Relaxed crystal structures

SrCoCl4 (I41/a), relaxed in r2SCAN+U+rVV10:
{"group": "I4_1/a", "origin": 2, "cell": {"a": 6.491, "c": 14.226}, "sites": [["Sr", "4a", 0, 0.25, 0.125], ["Co", "4b", 0, 0.25, 0.625], ["Cl", "16f", 0.1597, 0.0076, 0.292]]}

KCoCl3 (Pnma), relaxed in r2SCAN+U+rVV10:
{"group": "Pnma", "cell": {"a": 6.807, "b": 9.72, "c": 6.819}, "sites": [["K", "4c", 0.039, 0.25, 0.9912], ["Co", "4b", 0, 0, 0.5], ["Cl", "4c", 0.5036, 0.25, 0.0535], ["Cl", "8d", 0.2877, 0.0268, 0.7128]]}

Co2ICl3 (C2), relaxed in r2SCAN+U+rVV10:
{"group": "C2", "cell": {"a": 12.282, "b": 5.564, "c": 5.723, "beta": 120.97}, "sites": [["Co", "4c", 0.8706, 0.987, 0.131], ["I", "2a", 0, 0.2651, 0], ["Cl", "2b", 0, 0.7541, 0.5], ["Cl", "4c", 0.7536, 0.2423, 0.2295]]}

CsCoCl3 (P63/mmc), relaxed in r2SCAN+U+rVV10:
{"group": "P6_3/mmc", "cell": {"a": 7.15, "c": 5.975}, "sites": [["Cs", "2d", "1/3", "2/3", 0.75], ["Co", "2a", 0, 0, 0], ["Cl", "6h", 0.1574, 0.3148, 0.25]]}

CsCoCl4 (P21/c), relaxed in r2SCAN+U+rVV10:
{"group": "P2_1/c", "cell": {"a": 7.427, "b": 6.89, "c": 6.39, "beta": 93.5}, "sites": [["Cs", "2a", 0, 0, 0], ["Co", "2d", 0.5, 0, 0.5], ["Cl", "4e", 0.2055, 0.0559, 0.5177], ["Cl", "4e", 0.441, 0.6612, 0.6984]]}
